Relaxed structures: amorphous Si80Y20 oxide

A learned potential made each cell by melting and quenching, and DFT then relaxed it at 0 K.

A cell of the glass, with its volume free (O63Si27Y6), relaxed in r2SCAN+rVV10:
96
Lattice="11.0331 0 0 0 11.0331 0 0 0 11.0331" pbc="T T T"
Y 9.311 8.68 0.194
O 10.009 4.242 0.589
Si 0.24 3.269 0.697
O 10.774 1.716 0.782
O 8.494 6.347 0.838
O 2.042 0.534 0.916
Si 5.295 0.867 0.867
Y 3.531 4.059 0.89
O 4.663 2.323 1.067
O 4.263 6.065 1.056
Si 2.847 10.174 1.163
O 4.366 10.669 1.359
O 6.7 0.715 1.652
Si 9.117 5.054 1.739
O 1.25 4.018 1.804
O 10.232 9.188 2.016
O 7.937 4.268 2.434
O 2.331 9.369 2.441
Si 4.633 6.214 2.612
O 10.302 5.453 2.817
O 4.575 4.621 3.065
O 6.125 6.8 3.065
Si 7.006 0.237 3.151
Si 0.47 4.431 3.238
O 3.611 7.253 3.327
Si 9.976 10.034 3.328
O 8.493 10.691 3.253
O 11.021 0.257 3.551
O 6.018 10.074 3.622
O 10.905 2.996 3.66
Si 2.762 8.543 3.779
Y 6.499 3.647 3.872
O 6.759 1.495 4.124
O 1.623 5.054 4.144
Si 10.759 1.59 4.484
Si 6.559 7.161 4.598
O 8.127 7.476 4.735
O 10.123 9.189 4.742
O 3.618 9.694 4.665
O 1.576 8.296 4.789
Si 5.216 9.79 5.006
O 9.463 1.469 5.343
O 6.208 5.74 5.393
O 5.632 8.243 5.36
O 1.032 1.439 5.451
Si 2.398 4.904 5.566
O 3.677 5.862 5.721
Si 8.966 8.536 5.711
O 2.74 3.323 5.822
O 7.475 3.359 5.805
Y 1.375 10.122 5.939
O 5.456 10.926 6.107
Y 7.683 0.753 6.222
O 10.085 4.184 6.202
O 8.019 9.691 6.201
Si 5.051 5.632 6.545
Si 1.932 2.143 6.649
O 1.377 5.393 6.711
Si 8.556 3.988 6.762
O 9.626 7.613 6.926
O 2.684 0.774 7.054
O 4.959 4.127 7.118
Si 0.226 4.45 7.317
O 8.146 5.467 7.361
O 10.896 10.281 7.403
O 0.919 3.002 7.655
O 5.292 6.55 7.85
Si 9.3 6.446 7.981
Y 4.711 0.458 8.131
O 8.711 3.024 8.094
O 7.069 0.444 8.297
O 10.542 5.441 8.415
O 1.923 9.176 8.393
Si 4.766 3.551 8.627
O 3.727 2.392 8.787
Si 0.48 9.925 8.827
O 6.228 2.972 8.948
O 4.442 9.569 8.875
Si 7.761 3.057 9.409
Si 4.868 6.39 9.426
O 8.677 6.965 9.423
Si 3.167 8.819 9.421
O 0.798 0.332 9.607
O 3.522 7.235 9.605
O 4.429 4.796 9.678
O 10.774 8.944 9.825
Si 7.321 0.374 9.889
O 7.832 4.484 10.177
O 8.099 1.78 10.32
O 6.237 6.648 10.289
O 5.723 0.586 10.354
Si 7.729 6.054 10.412
O 7.989 10.132 10.539
O 1.454 2.854 10.656
Si 1.032 1.199 10.905
O 2.653 9.274 10.887

A cell of the glass, with its volume free (O68Si28Y8), relaxed in r2SCAN+rVV10:
104
Lattice="11.1548 0 0 0 11.1548 0 0 0 11.1548" pbc="T T T"
O 10.245 9.332 0.14
O 1.764 0.852 0.219
O 1.935 3.319 0.205
O 10.135 0.813 0.276
Si 4.881 10.39 0.346
Si 7.85 3.894 0.602
O 8.232 7.555 0.818
O 3.912 6.546 1.009
Si 10.036 10.605 1.136
Si 1.776 2.101 1.227
O 0.469 5.743 1.156
O 8.616 5.063 1.446
O 7.259 2.912 1.774
O 4.902 10.278 1.916
O 8.648 10.438 1.892
Si 8.558 6.55 2.037
Y 3.385 8.372 2.057
O 0.21 10.565 2.07
O 3.133 2.003 2.209
O 0.507 2.341 2.201
Si 0.348 6.592 2.553
O 9.968 7.096 2.622
O 1.451 7.706 2.588
O 5.104 3.579 3.079
Si 6.516 2.737 3.186
O 7.512 6.632 3.272
O 2.516 10.042 3.314
Si 3.588 3.126 3.37
O 2.455 4.275 3.371
O 6.22 1.159 3.5
Si 0.944 10.356 3.492
O 4.806 8.261 3.626
Si 11.131 1.838 3.677
Y 4.13 0.206 3.82
O 9.641 1.325 3.806
Y 8.097 10.978 3.813
O 0.389 5.676 3.923
O 1.035 0.708 4.163
Si 1.246 4.442 4.443
O 0.093 9.414 4.44
O 7.4 3.297 4.46
O 8.435 8.804 4.566
O 3.519 2.302 4.748
O 0.296 3.128 4.711
Si 7.72 7.369 4.697
Si 4.806 7.573 5.037
O 3.923 6.195 5.152
O 6.331 7.265 5.523
O 8.796 6.518 5.676
O 1.867 4.679 5.945
Si 7.493 2.954 6.049
Y 10.256 8.548 5.961
O 7.211 11.004 5.998
O 4.43 0.259 6.058
O 4.12 8.604 6.097
Si 3.159 5.588 6.45
O 6.103 2.176 6.47
Si 5.904 0.524 6.602
O 8.794 2.162 6.592
O 7.391 4.408 6.866
O 1.49 1.042 6.993
Y 3.4 2.281 7.022
Si 8.635 5.501 6.985
O 1.703 9.377 6.951
O 4.1 4.564 7.241
O 10.036 4.823 7.229
Si 3.009 8.467 7.243
O 10.614 10.493 7.17
Y 10.994 2.884 7.326
O 2.58 6.877 7.3
O 8.552 8.956 7.261
Si 1.004 10.771 7.564
Y 8.654 0.146 7.822
O 5.92 0.232 8.237
O 8.016 6.439 8.185
O 6.187 8.277 8.228
Si 7.783 8.058 8.309
O 1.896 3.113 8.519
O 3.693 8.969 8.63
O 10.254 1.756 8.945
O 5.075 2.624 8.927
Y 5.657 4.689 8.951
O 3.487 0.717 9.191
O 1.257 10.603 9.185
Si 5.036 8.384 9.327
Si 5.104 1.098 9.378
O 8.053 0.82 9.746
O 4.65 6.826 9.668
O 8.304 8.611 9.715
O 0.653 4.916 9.804
Si 1.956 3.944 9.877
O 3.363 4.823 10.003
Si 2.394 11.124 10.19
Si 9.326 1.636 10.299
O 10.331 6.996 10.334
O 1.942 7.022 10.483
O 5.542 9.159 10.645
O 6.75 4.455 10.724
Si 3.423 6.32 10.698
Si 0.518 6.216 10.761
O 5.399 0.648 10.898
O 8.986 3.096 10.917
Si 9.284 8.126 10.887
O 3.276 10.064 11.092
